Relaxed structures from a DFT study of a Si vacancy near the interface of SiO2 on Si(001) (model 3)

They can include metastable forms and reference structures, such as a clean host or a free molecule. Learned potentials proposed many of the starting structures, and made any amorphous part.

A periodic cell (H6O69Si132, charge +1, net moment 1 μB), relaxed in r2SCAN:
207
Lattice="10.8886 0 0 0 10.8886 0 0.5359 0.1607 30.0152" pbc="T T T"
O 8.338 2.699 0.201
Si 3.822 9.177 0.531
Si 4.393 4.161 0.642
Si 8.73 9.195 0.584
Si 1.274 1.208 0.658
Si 7.23 1.592 0.741
Si 7.32 7.288 0.716
Si 1.879 7.386 0.711
Si 9.446 3.776 0.815
Si 2.844 5.482 1.86
Si 5.503 8.187 1.931
O 1.057 8.268 1.878
Si 2.864 10.871 1.886
Si 5.659 2.771 2.043
Si 8.297 5.492 1.951
Si 0.09 2.611 2.117
Si 8.285 10.879 2.114
Si 1.578 9.328 3.119
Si 4.224 1.348 3.278
Si 1.5 4.1 3.281
Si 4.275 6.701 3.313
Si 6.996 4.107 3.4
Si 9.586 6.735 3.429
Si 6.821 9.535 3.377
Si 9.715 1.24 3.483
Si 2.847 2.698 4.641
Si 2.895 8.095 4.639
Si 0.176 10.633 4.628
Si 8.335 2.684 4.735
Si 0.158 5.426 4.701
Si 5.59 5.394 4.747
Si 8.229 8.146 4.7
Si 5.528 10.913 4.734
Si 1.499 1.246 5.965
Si 6.931 1.356 6.082
Si 4.202 4.029 6.062
Si 9.7 4.039 6.077
Si 1.525 6.779 6.051
Si 6.924 6.77 6.102
Si 9.64 9.45 6.069
Si 4.193 9.491 6.051
Si 0.157 2.622 7.389
Si 5.573 2.704 7.439
Si 2.86 5.406 7.427
Si 8.319 5.399 7.423
Si 0.133 8.108 7.418
Si 5.555 8.147 7.436
Si 2.841 10.85 7.407
Si 8.302 10.859 7.421
Si 4.203 1.332 8.764
Si 9.658 1.324 8.802
Si 1.508 4.006 8.763
Si 6.948 4.059 8.799
Si 9.68 6.747 8.786
Si 4.21 6.778 8.811
Si 1.474 9.494 8.778
Si 6.924 9.511 8.789
Si 11.037 5.368 10.129
Si 8.296 8.118 10.109
Si 5.553 10.893 10.136
Si 2.88 2.69 10.154
Si 8.298 2.698 10.174
Si 5.599 5.425 10.162
Si 2.838 8.152 10.16
Si 11.021 10.847 10.161
Si 1.519 1.325 11.508
Si 6.88 1.367 11.53
Si 4.247 4.059 11.525
Si 9.678 4.056 11.535
Si 1.502 6.733 11.498
Si 6.963 6.788 11.525
Si 9.628 9.467 11.482
Si 4.193 9.555 11.511
Si 10.966 8.059 12.818
Si 5.582 8.198 12.813
Si 8.217 10.816 12.8
Si 11.063 2.684 12.856
Si 2.915 5.428 12.883
Si 8.326 5.429 12.913
Si 2.856 10.898 12.94
Si 5.569 2.75 12.976
Si 9.596 1.291 14.062
Si 1.435 9.41 14.125
Si 1.566 4.04 14.222
Si 4.282 6.871 14.208
Si 6.969 4.143 14.342
Si 9.664 6.775 14.325
Si 6.888 9.507 14.256
Si 4.206 1.39 14.376
Si 10.885 10.733 15.383
Si 8.379 2.659 15.528
Si 2.821 8.16 15.53
Si 11.109 5.382 15.587
Si 8.265 8.178 15.644
Si 5.771 5.748 15.661
Si 5.587 10.891 15.682
Si 3.054 2.963 15.753
O 1.061 0.872 16.095
Si 10.11 3.641 16.772
Si 7.269 1.146 16.939
Si 4.222 4.616 16.876
Si 1.792 6.552 16.906
Si 4.008 9.622 16.902
Si 9.406 9.746 16.908
Si 0.821 2.004 17.231
O 2.34 2.595 17.24
Si 6.917 7.129 17.271
O 3.015 5.594 17.434
O 8.351 10.898 17.438
H 3.089 10.561 17.605
H 9.701 4.024 18.136
O 6.763 1.994 18.242
O 5.018 3.994 18.152
O 1.073 7.196 18.219
O 9.996 8.988 18.237
Si 5.395 8.551 18.409
O 11.188 1.233 18.553
Si 6.317 3.404 18.903
O 7.56 4.457 18.923
O 9.56 6.439 18.983
Si 10.62 7.677 18.972
Si 7.985 6.021 19.158
O 6.006 9.839 19.257
O 4.806 7.528 19.563
Si 10.923 1.255 20.143
O 5.851 3.141 20.413
O 9.337 1.198 20.523
O 11.039 8.142 20.466
O 0.678 2.617 20.694
Si 5.672 10.426 20.74
O 0.711 10.79 20.739
O 4.681 0.81 20.771
O 7.712 6.314 20.751
O 3.26 2.976 21.048
Si 4.583 7.694 21.166
Si 4.723 2.355 21.257
O 1.593 4.989 21.409
Si 10.951 9.461 21.402
O 7.055 10.912 21.402
O 3.052 7.29 21.497
Si 1.784 3.369 21.588
O 4.935 9.23 21.56
Si 8.612 0.285 21.661
O 9.379 9.747 21.698
O 5.535 6.728 22.039
Si 7.019 6.122 22.209
Si 2.332 6.101 22.32
O 6.957 4.569 22.684
O 5.21 2.522 22.798
O 0.835 9.201 22.791
O 8.766 1.024 23.088
O 1.512 2.872 23.103
O 3.472 5.271 23.122
O 1.347 6.722 23.44
O 7.761 6.942 23.403
Si 6.176 3.513 23.64
H 1.932 3.319 23.843
Si 0.694 8.103 23.959
O 10.042 7.832 24.277
Si 8.125 1.277 24.539
O 7.192 2.597 24.502
O 5.289 4.36 24.708
Si 3.914 5.197 24.66
Si 8.63 7.247 24.73
O 7.258 10.844 24.967
O 4.108 6.671 25.285
O 1.396 8.643 25.3
O 2.692 4.417 25.393
O 9.351 1.574 25.565
O 8.851 5.877 25.589
O 7.956 8.374 25.697
O 5.449 8.903 25.788
Si 6.918 9.593 25.943
H 2.817 10.643 25.954
O 0.75 2.9 26.304
Si 4.559 7.706 26.44
Si 2.144 9.45 26.474
Si 10.165 2.347 26.719
Si 2.039 3.781 26.72
O 9.357 3.697 27.141
Si 9.039 5.293 27.085
O 3.249 8.412 27.108
O 3.127 2.768 27.347
O 6.971 10.222 27.448
O 5.414 4.121 27.472
O 5.371 6.831 27.554
O 1.069 9.929 27.607
O 5.278 1.416 27.813
O 1.733 5.003 27.756
O 10.233 6.149 27.83
O 10.377 1.226 27.899
O 7.641 5.491 27.867
Si 4.571 2.853 28.047
Si 6.056 5.471 28.118
Si 6.092 0.189 28.5
Si 10.982 10.769 28.577
Si 0.645 5.725 28.722
O 9.804 9.733 29.114
O 5.067 10.037 29.219
H 7.626 7.273 29.286
O 7.133 0.887 29.529
H 2.317 2.184 29.566
O 4.359 3.174 29.627
O 1.338 6.965 29.567
O 10.98 4.564 29.705
O 5.793 5.385 29.73
O 0.824 0.246 29.971

A periodic cell (H6O69Si132, charge +1, net moment 1 μB), relaxed in r2SCAN:
207
Lattice="10.8886 0 0 0 10.8886 0 0.5359 0.1607 30.0152" pbc="T T T"
O 2.78 8.254 0.102
O 8.323 2.772 0.284
Si 8.787 9.198 0.61
Si 3.92 9.329 0.638
Si 1.262 1.17 0.738
Si 4.444 4.077 0.672
Si 7.389 7.29 0.73
Si 7.269 1.598 0.754
Si 9.485 3.816 0.826
Si 2.872 5.399 1.856
Si 5.571 8.209 1.939
Si 8.505 5.628 2.012
Si 0.104 2.637 2.147
Si 5.705 2.735 2.093
Si 2.705 10.759 2.052
Si 8.331 10.888 2.129
Si 4.18 1.331 3.328
Si 1.51 4.111 3.325
Si 4.244 6.75 3.272
Si 7.063 4.192 3.384
Si 9.934 7.072 3.359
Si 1.296 9.297 3.407
Si 6.863 9.56 3.405
Si 9.706 1.3 3.526
Si 2.868 2.736 4.691
Si 0.196 5.508 4.708
Si 5.604 5.459 4.713
Si 2.859 8.087 4.678
Si 8.33 8.203 4.696
Si 5.535 0.037 4.755
Si 8.327 2.748 4.761
Si 0.145 10.778 4.816
Si 1.525 1.351 6.071
Si 6.931 1.392 6.098
Si 4.242 4.086 6.07
Si 9.711 4.116 6.075
Si 1.554 6.778 6.127
Si 6.972 6.821 6.067
Si 4.184 9.514 6.059
Si 9.623 9.512 6.165
Si 0.158 2.718 7.433
Si 8.324 5.447 7.431
Si 5.584 8.178 7.423
Si 2.854 10.875 7.443
Si 5.585 2.743 7.455
Si 2.9 5.425 7.478
Si 0.149 8.142 7.455
Si 8.284 10.915 7.48
Si 4.216 1.37 8.785
Si 9.666 1.383 8.827
Si 1.527 4.055 8.813
Si 6.964 4.096 8.811
Si 4.25 6.816 8.826
Si 9.685 6.784 8.808
Si 1.488 9.524 8.812
Si 6.911 9.549 8.816
Si 8.296 8.151 10.125
Si 2.887 2.713 10.181
Si 8.305 2.74 10.199
Si 11.043 5.412 10.158
Si 5.618 5.454 10.181
Si 2.861 8.182 10.177
Si 5.551 10.926 10.165
Si 11.029 10.887 10.176
Si 1.528 1.35 11.531
Si 6.888 1.4 11.547
Si 4.259 4.088 11.54
Si 1.518 6.766 11.517
Si 6.975 6.815 11.544
Si 9.631 9.504 11.49
Si 4.199 9.585 11.536
Si 9.69 4.089 11.558
Si 10.969 8.088 12.824
Si 5.591 8.222 12.826
Si 8.223 10.845 12.813
Si 11.07 2.708 12.874
Si 2.921 5.449 12.897
Si 8.336 5.456 12.932
Si 5.576 2.775 12.991
Si 2.858 10.921 12.961
Si 9.604 1.314 14.078
Si 1.436 9.432 14.134
Si 1.575 4.058 14.238
Si 4.29 6.891 14.214
Si 9.674 6.798 14.338
Si 6.898 9.528 14.264
Si 4.214 1.413 14.389
Si 6.979 4.162 14.354
Si 10.89 10.751 15.396
Si 8.387 2.678 15.543
Si 2.821 8.174 15.527
Si 11.113 5.396 15.599
Si 5.775 5.763 15.663
Si 8.273 8.199 15.652
Si 5.592 10.906 15.685
Si 3.058 2.976 15.77
O 1.073 0.888 16.099
Si 10.121 3.651 16.791
Si 7.274 1.155 16.942
Si 4.228 4.633 16.883
Si 1.799 6.567 16.905
Si 4.005 9.638 16.893
Si 9.413 9.762 16.923
Si 0.83 2.008 17.248
O 2.347 2.605 17.258
Si 6.917 7.141 17.267
O 3.022 5.612 17.437
O 8.355 10.912 17.45
H 3.091 10.574 17.606
O 6.758 2.001 18.239
O 5.022 4.012 18.159
H 9.719 4.035 18.156
O 1.082 7.215 18.215
O 10.002 9.002 18.252
Si 5.375 8.548 18.396
O 11.195 1.213 18.556
Si 6.321 3.412 18.9
O 7.566 4.462 18.911
O 9.566 6.444 18.961
Si 10.626 7.681 18.97
Si 7.99 6.029 19.137
O 5.983 9.833 19.245
O 4.761 7.528 19.538
Si 10.922 1.237 20.148
O 5.861 3.135 20.408
O 9.332 1.18 20.518
O 11.053 8.121 20.467
O 0.676 2.606 20.684
O 7.711 6.332 20.723
Si 5.648 10.413 20.73
O 4.667 0.806 20.769
O 0.703 10.773 20.758
O 3.266 2.985 21.02
Si 4.554 7.679 21.145
Si 4.724 2.355 21.244
O 1.585 4.968 21.441
Si 10.937 9.436 21.404
O 7.037 10.894 21.378
O 3.03 7.272 21.502
O 4.912 9.214 21.546
Si 8.596 0.246 21.633
Si 1.788 3.347 21.581
O 9.353 9.704 21.648
O 5.513 6.695 21.989
Si 7.009 6.126 22.174
Si 2.328 6.084 22.346
O 6.987 4.571 22.652
O 5.212 2.533 22.783
O 0.781 9.175 22.813
O 8.747 0.943 23.078
O 1.539 2.805 23.08
O 3.482 5.269 23.142
O 7.721 6.989 23.353
O 1.348 6.708 23.467
Si 6.21 3.51 23.609
H 2.011 3.202 23.819
Si 0.663 8.075 23.983
O 10.019 7.762 24.308
Si 8.079 1.204 24.513
O 7.217 2.572 24.457
O 5.351 4.366 24.688
Si 3.928 5.116 24.673
Si 8.569 7.231 24.705
O 7.156 10.811 24.943
O 2.759 4.185 25.321
O 1.356 8.635 25.32
O 4.04 6.556 25.39
O 8.698 5.817 25.508
O 9.299 1.419 25.559
O 7.92 8.365 25.683
O 5.402 8.837 25.764
Si 6.854 9.561 25.936
H 2.828 10.606 25.944
O 0.735 2.706 26.178
Si 4.527 7.657 26.466
Si 2.131 9.436 26.483
Si 2.008 3.596 26.619
Si 10.135 2.244 26.654
O 9.336 3.618 26.997
Si 8.931 5.192 26.979
O 3.222 8.383 27.116
O 3.058 2.648 27.401
O 6.898 10.191 27.445
O 5.222 4.182 27.454
O 1.593 4.861 27.537
O 5.389 6.86 27.602
O 1.077 9.95 27.617
O 10.114 6.056 27.712
O 5.347 1.479 27.755
O 7.563 5.347 27.813
O 10.339 1.205 27.903
Si 4.521 2.839 28.048
Si 5.995 5.446 28.129
Si 6.146 0.275 28.496
Si 0.531 5.56 28.531
Si 10.977 10.77 28.586
O 9.814 9.72 29.122
O 1.281 6.776 29.327
H 7.691 7.212 29.307
O 7.254 0.975 29.449
O 5.109 10.277 29.374
O 4.389 3.111 29.643
O 10.93 4.427 29.569
H 2.427 2.117 29.693
O 5.823 5.316 29.75
Si 2.83 6.864 29.915
O 0.787 0.28 29.986

A periodic cell (H6O69Si132), relaxed in r2SCAN:
207
Lattice="10.8886 0 0 0 10.8886 0 0.5359 0.1607 30.0152" pbc="T T T"
O 8.363 2.748 0.143
Si 3.776 9.432 0.512
Si 7.363 1.547 0.712
Si 6.576 6.614 0.714
H 2.409 2.615 0.793
Si 9.397 3.862 0.787
Si 4.271 4.318 0.765
Si 1.469 1.49 0.876
Si 5.302 8.157 1.908
Si 8.463 10.75 1.901
Si 5.647 2.741 1.991
Si 8.151 5.403 2.015
Si 2.548 5.664 2.014
Si 0.644 7.63 2.042
Si 2.775 10.864 2.064
Si 10.828 2.647 2.166
Si 9.664 6.762 3.249
Si 6.88 9.533 3.18
Si 4.225 1.35 3.323
Si 1.433 4.044 3.357
Si 4.118 6.763 3.404
Si 1.493 9.397 3.389
Si 9.534 1.221 3.464
Si 6.916 4.036 3.473
Si 8.253 8.157 4.582
Si 2.835 2.689 4.691
Si 5.528 5.422 4.749
Si 10.95 5.386 4.72
Si 0.104 10.788 4.728
Si 5.564 10.833 4.672
Si 8.278 2.657 4.811
Si 2.85 8.136 4.814
Si 6.938 6.8 6.041
Si 1.474 1.298 6.052
Si 6.877 1.305 6.1
Si 9.635 4.036 6.128
Si 4.162 4.055 6.089
Si 1.432 6.76 6.089
Si 4.216 9.519 6.109
Si 9.589 9.465 6.057
Si 5.527 2.691 7.441
Si 11.014 2.659 7.445
Si 8.269 5.423 7.435
Si 5.578 8.147 7.441
Si 10.957 8.121 7.433
Si 8.261 10.844 7.446
Si 2.825 10.863 7.447
Si 2.806 5.41 7.456
Si 4.17 1.346 8.8
Si 9.631 1.315 8.816
Si 1.476 4.023 8.814
Si 6.91 4.053 8.794
Si 4.197 6.782 8.801
Si 9.632 6.758 8.809
Si 1.446 9.489 8.785
Si 6.907 9.503 8.828
Si 2.848 2.694 10.19
Si 8.269 2.697 10.174
Si 5.564 5.414 10.164
Si 11 5.386 10.153
Si 2.819 8.15 10.159
Si 8.269 8.116 10.15
Si 10.997 10.84 10.175
Si 5.526 10.895 10.154
Si 1.49 1.316 11.526
Si 6.862 1.366 11.539
Si 4.224 4.06 11.546
Si 9.649 4.052 11.543
Si 1.484 6.736 11.508
Si 6.93 6.772 11.538
Si 9.611 9.463 11.506
Si 4.165 9.552 11.518
Si 10.95 8.052 12.833
Si 5.554 8.19 12.817
Si 8.2 10.817 12.813
Si 11.033 2.678 12.865
Si 2.888 5.427 12.895
Si 8.3 5.417 12.924
Si 5.554 2.745 12.985
Si 2.831 10.889 12.951
Si 9.577 1.286 14.083
Si 1.414 9.401 14.136
Si 1.541 4.029 14.227
Si 4.258 6.867 14.214
Si 9.649 6.756 14.332
Si 6.869 9.496 14.255
Si 4.192 1.381 14.373
Si 6.954 4.129 14.357
Si 10.871 10.724 15.394
Si 2.799 8.151 15.537
Si 8.365 2.65 15.554
Si 11.086 5.359 15.604
Si 8.254 8.169 15.639
Si 3.043 2.954 15.739
Si 5.752 5.74 15.657
Si 5.571 10.882 15.679
O 1.061 0.849 16.105
Si 10.108 3.609 16.805
Si 7.252 1.124 16.944
Si 4.205 4.606 16.863
Si 1.776 6.535 16.904
Si 3.99 9.617 16.894
Si 9.392 9.731 16.912
Si 0.837 1.977 17.245
O 2.349 2.582 17.237
Si 6.905 7.113 17.255
O 2.998 5.577 17.436
O 8.337 10.88 17.449
H 3.087 10.547 17.629
O 4.995 3.967 18.136
H 9.717 3.983 18.177
O 1.062 7.177 18.223
O 9.98 8.967 18.244
O 6.735 1.96 18.254
Si 5.383 8.531 18.374
O 0.378 1.19 18.582
Si 6.294 3.384 18.886
O 7.541 4.431 18.889
O 9.543 6.407 18.956
Si 10.601 7.646 18.962
Si 7.966 5.995 19.133
O 6.011 9.805 19.233
O 4.772 7.512 19.521
Si 10.943 1.197 20.158
O 9.338 1.136 20.449
O 5.832 3.145 20.402
O 11.011 8.084 20.467
O 4.67 0.79 20.716
O 7.706 6.267 20.732
Si 5.656 10.402 20.703
O 0.678 2.551 20.756
O 0.691 10.724 20.787
O 3.262 2.936 21.097
Si 4.56 7.674 21.122
Si 4.735 2.32 21.247
Si 10.898 9.39 21.413
O 7.031 10.905 21.372
O 1.592 4.935 21.48
O 3.041 7.239 21.467
O 4.902 9.213 21.52
Si 8.597 0.248 21.596
Si 1.785 3.313 21.644
O 9.318 9.688 21.647
O 5.518 6.709 21.981
Si 6.997 6.111 22.186
Si 2.382 6.052 22.344
O 6.934 4.571 22.706
O 5.285 2.432 22.77
O 0.714 9.101 22.828
O 8.81 1.015 22.998
O 3.556 5.23 23.108
O 1.53 2.81 23.157
O 7.711 6.994 23.351
O 1.478 6.696 23.51
Si 6.215 3.443 23.632
H 1.897 3.301 23.899
Si 0.67 8.001 24.005
O 10.073 7.506 24.305
Si 8.206 1.228 24.471
O 7.283 2.558 24.465
O 5.272 4.185 24.724
Si 3.953 5.105 24.658
Si 8.574 7.15 24.71
O 7.344 10.791 24.872
H 3.191 10.305 25.07
O 4.246 6.547 25.311
O 1.286 8.649 25.342
O 2.663 4.4 25.351
O 9.452 1.442 25.481
O 8.525 5.704 25.48
O 5.594 8.815 25.579
O 8.076 8.359 25.695
Si 7.001 9.571 25.878
Si 2.419 9.557 26.066
O 0.783 2.826 26.272
Si 4.69 7.705 26.339
Si 10.214 2.209 26.676
Si 2.067 3.711 26.688
Si 8.964 5.109 26.924
O 3.392 8.505 26.87
O 9.283 3.516 27.021
O 1.756 10.624 27.082
O 3.249 2.786 27.27
O 5.452 4.317 27.448
O 10.261 5.958 27.38
O 6.893 10.244 27.358
O 5.524 6.973 27.555
O 10.491 1.079 27.831
O 5.435 1.609 27.819
O 1.728 4.852 27.775
O 7.742 5.447 27.942
Si 4.654 3.003 28.01
Si 6.16 5.598 28.115
Si 0.878 0.188 28.367
Si 6.199 0.318 28.468
Si 0.543 5.709 28.47
O 1.15 7.125 28.92
O 0.578 9.696 29.192
O 1.706 1.175 29.341
O 5.147 10.319 29.317
O 7.337 0.955 29.391
O 4.415 3.508 29.526
H 7.751 7.413 29.553
O 10.801 4.815 29.658
O 5.968 5.625 29.832
Si 1.436 8.447 29.836
O 3.052 8.794 29.81

A periodic cell (H6O69Si132, charge -1, net moment 1 μB), relaxed in r2SCAN:
207
Lattice="10.8886 0 0 0 10.8886 0 0.5359 0.1607 30.0152" pbc="T T T"
O 2.595 8.162 0.019
O 8.355 2.703 0.251
Si 1.299 7.14 0.268
O 10.833 8.058 0.538
Si 9.353 8.858 0.549
Si 3.792 9.212 0.572
Si 4.333 4.184 0.655
Si 1.292 1.149 0.755
Si 7.32 1.514 0.783
Si 7.518 7.284 0.76
Si 9.48 3.77 0.862
Si 2.643 5.527 1.806
Si 5.571 8.158 1.847
Si 5.662 2.747 2.042
Si 8.491 10.7 2.003
Si 8.434 5.524 2.056
Si 2.702 10.697 2.061
Si 0.086 2.572 2.167
Si 4.185 6.758 3.22
Si 4.182 1.301 3.262
Si 1.478 4.085 3.317
Si 6.887 9.53 3.304
Si 7.001 4.136 3.382
Si 9.855 6.929 3.389
Si 1.27 9.265 3.359
Si 9.669 1.2 3.499
Si 2.856 2.694 4.651
Si 8.307 2.687 4.727
Si 0.153 5.434 4.735
Si 5.541 5.437 4.674
Si 2.847 8.12 4.654
Si 8.279 8.136 4.667
Si 5.557 10.89 4.682
Si 0.164 10.754 4.798
Si 4.209 4.053 6.042
Si 6.915 6.796 6.047
Si 4.202 9.49 6.026
Si 1.499 1.328 6.056
Si 6.918 1.348 6.071
Si 9.685 4.044 6.074
Si 1.544 6.76 6.082
Si 9.607 9.471 6.107
Si 0.142 2.679 7.438
Si 5.569 2.713 7.42
Si 2.874 5.403 7.449
Si 8.29 5.412 7.395
Si 11.018 8.112 7.414
Si 5.563 8.157 7.42
Si 2.857 10.858 7.405
Si 8.276 10.871 7.447
Si 4.203 1.347 8.763
Si 9.65 1.337 8.813
Si 1.504 4.037 8.797
Si 6.943 4.067 8.787
Si 4.224 6.79 8.809
Si 9.663 6.754 8.771
Si 1.477 9.499 8.769
Si 6.906 9.518 8.802
Si 11.023 5.396 10.139
Si 8.29 8.124 10.106
Si 5.542 10.905 10.144
Si 2.874 2.694 10.159
Si 8.289 2.711 10.176
Si 5.6 5.43 10.16
Si 2.837 8.16 10.155
Si 11.021 10.851 10.156
Si 1.514 1.327 11.509
Si 6.875 1.377 11.533
Si 4.243 4.066 11.523
Si 9.673 4.067 11.535
Si 1.495 6.752 11.501
Si 6.962 6.792 11.523
Si 9.626 9.472 11.476
Si 4.183 9.565 11.511
Si 10.96 8.071 12.821
Si 5.577 8.204 12.806
Si 8.216 10.823 12.796
Si 11.058 2.689 12.852
Si 2.907 5.434 12.878
Si 8.322 5.436 12.915
Si 2.847 10.903 12.944
Si 5.561 2.756 12.976
Si 9.595 1.296 14.061
Si 1.425 9.418 14.128
Si 1.56 4.043 14.219
Si 4.276 6.877 14.2
Si 6.883 9.512 14.249
Si 6.963 4.147 14.339
Si 9.66 6.781 14.324
Si 4.198 1.397 14.376
Si 10.879 10.739 15.385
Si 8.373 2.662 15.524
Si 2.812 8.162 15.523
Si 11.102 5.385 15.584
Si 8.258 8.182 15.641
Si 5.763 5.751 15.654
Si 5.581 10.894 15.677
Si 3.045 2.967 15.752
O 1.056 0.867 16.112
Si 10.101 3.645 16.77
Si 7.265 1.147 16.931
Si 4.215 4.622 16.866
Si 1.787 6.552 16.895
Si 4.001 9.621 16.892
Si 9.396 9.749 16.902
Si 0.813 2.011 17.232
O 2.331 2.602 17.246
Si 6.91 7.129 17.264
O 3.01 5.597 17.437
O 8.344 10.9 17.445
H 3.091 10.553 17.617
O 5.011 3.999 18.147
H 9.697 4.022 18.138
O 6.759 1.996 18.238
O 1.067 7.195 18.212
O 9.987 8.99 18.237
Si 5.382 8.541 18.392
O 11.18 1.243 18.559
Si 6.308 3.406 18.893
O 7.549 4.46 18.931
O 9.552 6.437 18.976
Si 10.612 7.674 18.959
Si 7.973 6.029 19.154
O 5.99 9.828 19.247
O 4.789 7.521 19.55
Si 10.906 1.251 20.145
O 5.837 3.132 20.4
O 9.318 1.19 20.518
O 11.036 8.13 20.454
O 0.658 2.608 20.712
O 7.71 6.328 20.749
Si 5.65 10.416 20.725
O 0.691 10.781 20.736
O 4.66 0.802 20.756
O 3.245 2.967 21.025
Si 4.709 2.349 21.242
Si 4.567 7.684 21.153
O 1.581 4.978 21.41
Si 10.931 9.446 21.39
O 7.032 10.902 21.385
O 3.038 7.277 21.485
O 4.91 9.223 21.546
Si 8.591 0.264 21.646
Si 1.777 3.36 21.591
O 9.352 9.722 21.656
O 5.524 6.721 22.021
Si 7.011 6.123 22.207
Si 2.323 6.091 22.322
O 6.954 4.561 22.649
O 5.197 2.518 22.778
O 0.805 9.19 22.781
O 8.747 0.977 23.078
O 1.529 2.855 23.103
O 3.468 5.264 23.112
O 1.334 6.717 23.429
O 7.731 6.939 23.411
Si 6.178 3.505 23.616
H 1.937 3.299 23.854
Si 0.671 8.093 23.957
O 10.018 7.806 24.251
Si 8.113 1.253 24.534
O 7.194 2.582 24.459
O 5.302 4.357 24.677
Si 3.91 5.165 24.656
Si 8.606 7.244 24.744
O 7.235 10.843 24.986
O 2.704 4.331 25.347
O 4.08 6.633 25.287
O 1.373 8.643 25.282
O 9.355 1.558 25.519
O 8.816 5.874 25.593
O 7.959 8.391 25.697
O 5.447 8.867 25.717
H 2.853 10.62 25.838
Si 6.891 9.585 25.963
O 0.755 2.84 26.24
Si 4.558 7.693 26.417
Si 2.159 9.473 26.429
Si 10.163 2.327 26.688
Si 2.048 3.699 26.688
O 3.251 8.419 27.048
O 9.351 3.677 27.076
Si 9.03 5.271 27.09
O 3.142 2.699 27.318
O 5.361 4.162 27.44
O 5.398 6.851 27.523
O 1.112 10.006 27.539
O 6.882 10.18 27.47
O 1.734 4.921 27.699
O 5.345 1.458 27.792
O 10.253 6.098 27.799
O 10.349 1.221 27.859
O 7.626 5.446 27.865
Si 4.579 2.86 28.038
Si 6.039 5.48 28.13
Si 6.092 0.219 28.546
Si 10.984 10.778 28.547
Si 0.688 5.679 28.709
O 9.848 9.73 29.055
O 4.991 10.182 29.3
H 7.752 7.181 29.353
O 7.178 0.893 29.523
O 4.364 3.189 29.604
O 10.979 4.513 29.678
O 5.733 5.407 29.724
H 2.485 2.142 29.759
O 0.847 0.31 29.903
